Relaxed structures: Fm-3m AgCl(100) on R-3m CdCN2(01-12)

6 cells of AgCl(100) on 5 of CdCN2(01-12), with [01-3] along [4-3-11]; the film is strained by +1.5% and +1.0% in the plane and −1.1% along its normal. The learned potential PET-MAD placed the film on the substrate, for up to three pairs of terminations. DFT then relaxed up to 6 Å on each side of the interface, with the rest of the substrate held and the rest of the film rigid, and the same atoms of each slab alone.

The interface (48 Ag, 35 C, 35 Cd, 48 Cl and 70 N atoms), relaxed in r2SCAN+rVV10:
236
Lattice="-7.0657 5.2726 0 -3.5329 -10.5452 0 0 0 53.76" pbc="T T F"
N -5.296 -8.666 7.294
N -8.829 -3.394 7.294
N -5.296 -3.394 7.294
N -1.763 -3.394 7.294
N -5.296 1.879 7.294
C -8.829 -4.569 7.606
C -5.296 -4.569 7.606
C -1.764 -4.569 7.606
C -5.296 0.704 7.606
C -1.764 0.704 7.606
Cd -7.062 -7.275 7.693
Cd -3.53 -7.275 7.693
Cd -7.062 -2.002 7.693
Cd -3.53 -2.002 7.693
Cd -7.062 3.27 7.693
N -8.83 -5.762 7.943
N -5.297 -5.762 7.943
N -8.83 -0.49 7.943
N -5.297 -0.49 7.943
N -1.764 -0.49 7.943
N -7.067 -7.413 10.045
N -3.534 -7.413 10.045
N -7.067 -2.14 10.045
N -3.534 -2.14 10.045
N -7.067 3.132 10.045
Cd -8.833 -5.924 10.382
Cd -5.3 -5.924 10.382
Cd -8.833 -0.651 10.382
Cd -5.3 -0.651 10.382
Cd -1.768 -0.651 10.382
C -3.533 -8.567 10.453
C -7.066 -3.294 10.453
C -3.533 -3.294 10.453
C -7.066 1.979 10.453
C -3.533 1.978 10.453
N -3.532 -9.723 10.86
N -7.065 -4.451 10.86
N -3.532 -4.451 10.86
N -7.065 0.822 10.86
N -3.532 0.822 10.86
N -8.832 -6.237 12.743
N -5.299 -6.237 12.743
N -8.832 -0.964 12.743
N -5.299 -0.964 12.743
N -1.766 -0.964 12.743
Cd -3.533 -10.007 13.219
C -5.299 -7.371 13.219
Cd -7.066 -4.734 13.219
Cd -3.533 -4.734 13.219
C -8.832 -2.098 13.219
C -5.299 -2.098 13.219
C -1.766 -2.098 13.219
Cd -7.066 0.538 13.219
Cd -3.533 0.538 13.219
C -5.299 3.175 13.219
N -5.299 -8.505 13.694
N -8.832 -3.232 13.694
N -5.299 -3.232 13.694
N -1.766 -3.232 13.694
N -5.299 2.04 13.694
N -3.533 -10.325 15.564
N -7.066 -5.053 15.564
N -3.533 -5.053 15.564
N -7.066 0.22 15.564
N -3.533 0.22 15.564
Cd -5.299 -8.823 16.04
C -7.066 -6.187 16.04
C -3.533 -6.187 16.04
Cd -8.832 -3.551 16.04
Cd -5.299 -3.551 16.04
Cd -1.766 -3.551 16.04
C -7.066 -0.915 16.04
C -3.533 -0.914 16.04
Cd -5.299 1.722 16.04
C -7.066 4.358 16.04
N -7.066 -7.321 16.516
N -3.533 -7.321 16.516
N -7.066 -2.049 16.516
N -3.533 -2.049 16.516
N -7.066 3.224 16.516
N -5.299 -9.142 18.386
N -8.832 -3.869 18.386
N -5.299 -3.869 18.386
N -1.766 -3.869 18.386
N -5.299 1.403 18.386
Cd -7.066 -7.64 18.861
Cd -3.533 -7.64 18.861
C -8.832 -5.003 18.861
C -5.299 -5.003 18.861
C -1.766 -5.003 18.861
Cd -7.066 -2.367 18.861
Cd -3.533 -2.367 18.861
C -5.299 0.269 18.861
C -1.766 0.269 18.861
Cd -7.066 2.905 18.861
N -8.832 -6.138 19.337
N -5.299 -6.138 19.337
N -8.832 -0.865 19.337
N -5.299 -0.865 19.337
N -1.766 -0.865 19.337
N -3.542 -7.939 21.213
N -3.538 -2.674 21.204
N -7.059 -2.648 21.21
N -7.082 2.603 21.206
N -3.515 2.614 21.206
Cd -8.833 -6.44 21.642
C -3.55 -9.087 21.65
Cd -5.291 -6.413 21.685
C -7.067 -3.794 21.654
C -3.52 -3.808 21.678
Cd -8.838 -1.181 21.689
Cd -5.292 -1.155 21.68
Cd -1.785 -1.183 21.694
C -7.082 1.465 21.667
C -3.518 1.473 21.658
N -3.55 -10.235 22.085
N -7.078 -4.937 22.096
N -7.083 0.328 22.127
N -3.524 0.334 22.118
N -3.504 -4.939 22.153
N -5.225 -1.368 24.039
N -5.314 3.877 23.968
N -5.282 -6.657 24.062
N -8.816 -1.481 24.051
N -1.835 -1.524 24.086
Cd -3.539 -10.501 24.424
C -5.255 -7.858 24.363
C -5.288 -2.553 24.398
C -5.349 2.726 24.41
Cd -7.091 -5.211 24.452
Cd -3.56 -5.197 24.527
C -8.832 -2.612 24.531
Cd -7.06 0.032 24.456
Cd -3.548 0.151 24.489
C -1.811 -2.657 24.552
N -5.239 -9.036 24.663
N -5.364 -3.715 24.754
N -5.382 1.595 24.872
N -1.782 -3.8 25.026
N -8.849 -3.739 25.028
Cl -7.164 4.255 26.987
Cl -7.232 -5.807 27.145
Ag -6.717 -3.257 27.078
Cl -6.625 -0.686 27.103
Cl -3.115 -6.615 27.172
Ag -1.552 -4.181 27.312
Cl -3.362 0.904 27.3
Ag -5.799 2.007 27.259
Ag -5.301 -7.747 27.401
Ag -9.492 -3.896 27.38
Ag -2.473 -1.514 27.62
Cl -4.142 -3.361 27.664
Ag -6.036 -0.215 29.834
Cl -3.463 -9.713 29.922
Ag -2.583 -7.002 29.904
Ag -7.89 -5.401 29.85
Cl -5.291 2.567 29.909
Cl -1.488 -4.416 29.955
Cl -7.17 -2.796 29.967
Ag -0.781 -1.769 29.973
Ag -2.621 1.644 29.969
Cl -5.257 -6.376 30.057
Ag -4.429 -3.746 30.142
Cl -3.474 -0.937 30.133
Ag -3.478 -9.774 32.698
Cl -2.595 -7.138 32.698
Ag -5.245 -6.259 32.698
Cl -7.894 -5.38 32.698
Ag -1.712 -4.501 32.698
Cl -4.362 -3.623 32.698
Ag -7.011 -2.744 32.698
Cl -0.829 -1.865 32.698
Ag -3.478 -0.986 32.698
Cl -6.128 -0.107 32.698
Cl -2.595 1.65 32.698
Ag -5.245 2.529 32.698
Cl -3.478 -9.774 35.421
Ag -2.595 -7.138 35.421
Cl -5.245 -6.259 35.421
Ag -7.894 -5.38 35.421
Cl -1.712 -4.501 35.421
Ag -4.362 -3.623 35.421
Cl -7.011 -2.744 35.421
Ag -0.829 -1.865 35.421
Cl -3.478 -0.986 35.421
Ag -6.128 -0.107 35.421
Ag -2.595 1.65 35.421
Cl -5.245 2.529 35.421
Ag -3.478 -9.774 38.143
Cl -2.595 -7.138 38.143
Ag -5.245 -6.259 38.143
Cl -7.894 -5.38 38.143
Ag -1.712 -4.501 38.143
Cl -4.362 -3.623 38.143
Ag -7.011 -2.744 38.143
Cl -0.829 -1.865 38.143
Ag -3.478 -0.986 38.143
Cl -6.128 -0.107 38.143
Cl -2.595 1.65 38.143
Ag -5.245 2.529 38.143
Cl -3.478 -9.774 40.865
Ag -2.595 -7.138 40.865
Cl -5.245 -6.259 40.865
Ag -7.894 -5.38 40.865
Cl -1.712 -4.501 40.865
Ag -4.362 -3.623 40.865
Cl -7.011 -2.744 40.865
Ag -0.829 -1.865 40.865
Cl -3.478 -0.986 40.865
Ag -6.128 -0.107 40.865
Ag -2.595 1.65 40.865
Cl -5.245 2.529 40.865
Cl -2.567 -7.122 43.553
Cl -7.866 -5.364 43.553
Cl -4.333 -3.607 43.553
Cl -0.801 -1.85 43.553
Cl -6.1 -0.092 43.553
Cl -2.567 1.666 43.553
Ag -3.45 -9.759 43.674
Ag -5.217 -6.244 43.674
Ag -1.684 -4.487 43.674
Ag -6.983 -2.729 43.674
Ag -3.45 -0.972 43.674
Ag -5.217 2.543 43.674
Ag -2.58 -7.128 46.228
Ag -7.88 -5.37 46.228
Ag -4.347 -3.613 46.228
Ag -0.814 -1.855 46.228
Ag -6.113 -0.098 46.228
Ag -2.58 1.66 46.228
Cl -3.463 -9.76 46.428
Cl -5.229 -6.245 46.428
Cl -1.696 -4.488 46.428
Cl -6.995 -2.73 46.428
Cl -3.463 -0.973 46.428
Cl -5.229 2.543 46.428

The strained slab of Fm-3m AgCl(100) alone (48 Ag and 48 Cl atoms), relaxed in r2SCAN+rVV10:
96
Lattice="-7.0657 5.2726 0 -3.5329 -10.5452 0 0 0 33.6" pbc="T T F"
Cl -4.574 -4.271 7.149
Cl -5.469 -9.094 7.185
Cl -8.126 -6.024 7.167
Cl -1.023 -2.523 7.153
Cl -8.982 -2.081 7.179
Cl -5.438 -0.335 7.172
Ag -4.519 2.001 7.534
Ag -4.474 -6.786 7.557
Ag -7.004 -3.662 7.572
Ag -3.457 -1.917 7.588
Ag -7.994 0.231 7.563
Ag -7.031 5.14 7.568
Ag -2.579 -7.136 9.945
Ag -7.886 -5.385 9.945
Ag -4.352 -3.634 9.947
Ag -0.817 -1.867 9.942
Ag -6.107 -0.107 9.944
Ag -2.595 1.66 9.934
Cl -3.308 -9.681 10.088
Cl -5.402 -6.318 10.082
Cl -1.869 -4.564 10.079
Cl -6.836 -2.649 10.087
Cl -3.303 -0.892 10.089
Cl -5.403 2.462 10.084
Ag -3.476 -9.758 12.766
Cl -2.593 -7.121 12.766
Ag -5.242 -6.243 12.766
Cl -7.892 -5.364 12.766
Ag -1.709 -4.485 12.766
Cl -4.359 -3.606 12.766
Ag -7.009 -2.727 12.766
Cl -0.826 -1.849 12.766
Ag -3.476 -0.97 12.766
Cl -6.125 -0.091 12.766
Cl -2.593 1.666 12.766
Ag -5.242 2.545 12.766
Cl -3.476 -9.758 15.488
Ag -2.593 -7.121 15.488
Cl -5.242 -6.243 15.488
Ag -7.892 -5.364 15.488
Cl -1.709 -4.485 15.488
Ag -4.359 -3.606 15.488
Cl -7.009 -2.727 15.488
Ag -0.826 -1.849 15.488
Cl -3.476 -0.97 15.488
Ag -6.125 -0.091 15.488
Ag -2.593 1.666 15.488
Cl -5.242 2.545 15.488
Ag -3.476 -9.758 18.21
Cl -2.593 -7.121 18.21
Ag -5.242 -6.243 18.21
Cl -7.892 -5.364 18.21
Ag -1.709 -4.485 18.21
Cl -4.359 -3.606 18.21
Ag -7.009 -2.727 18.21
Cl -0.826 -1.849 18.21
Ag -3.476 -0.97 18.21
Cl -6.125 -0.091 18.21
Cl -2.593 1.666 18.21
Ag -5.242 2.545 18.21
Cl -3.476 -9.758 20.933
Ag -2.593 -7.121 20.933
Cl -5.242 -6.243 20.933
Ag -7.892 -5.364 20.933
Cl -1.709 -4.485 20.933
Ag -4.359 -3.606 20.933
Cl -7.009 -2.727 20.933
Ag -0.826 -1.849 20.933
Cl -3.476 -0.97 20.933
Ag -6.125 -0.091 20.933
Ag -2.593 1.666 20.933
Cl -5.242 2.545 20.933
Cl -2.564 -7.106 23.62
Cl -7.864 -5.348 23.62
Cl -4.331 -3.591 23.62
Cl -0.798 -1.833 23.62
Cl -6.097 -0.076 23.62
Cl -2.564 1.682 23.62
Ag -3.448 -9.743 23.742
Ag -5.214 -6.228 23.742
Ag -1.681 -4.471 23.742
Ag -6.981 -2.713 23.742
Ag -3.448 -0.955 23.742
Ag -5.214 2.56 23.742
Ag -2.578 -7.112 26.296
Ag -7.877 -5.354 26.296
Ag -4.344 -3.597 26.296
Ag -0.811 -1.839 26.296
Ag -6.111 -0.081 26.296
Ag -2.578 1.676 26.296
Cl -3.46 -9.744 26.495
Cl -5.226 -6.229 26.495
Cl -1.694 -4.471 26.495
Cl -6.993 -2.714 26.495
Cl -3.46 -0.956 26.495
Cl -5.226 2.559 26.495
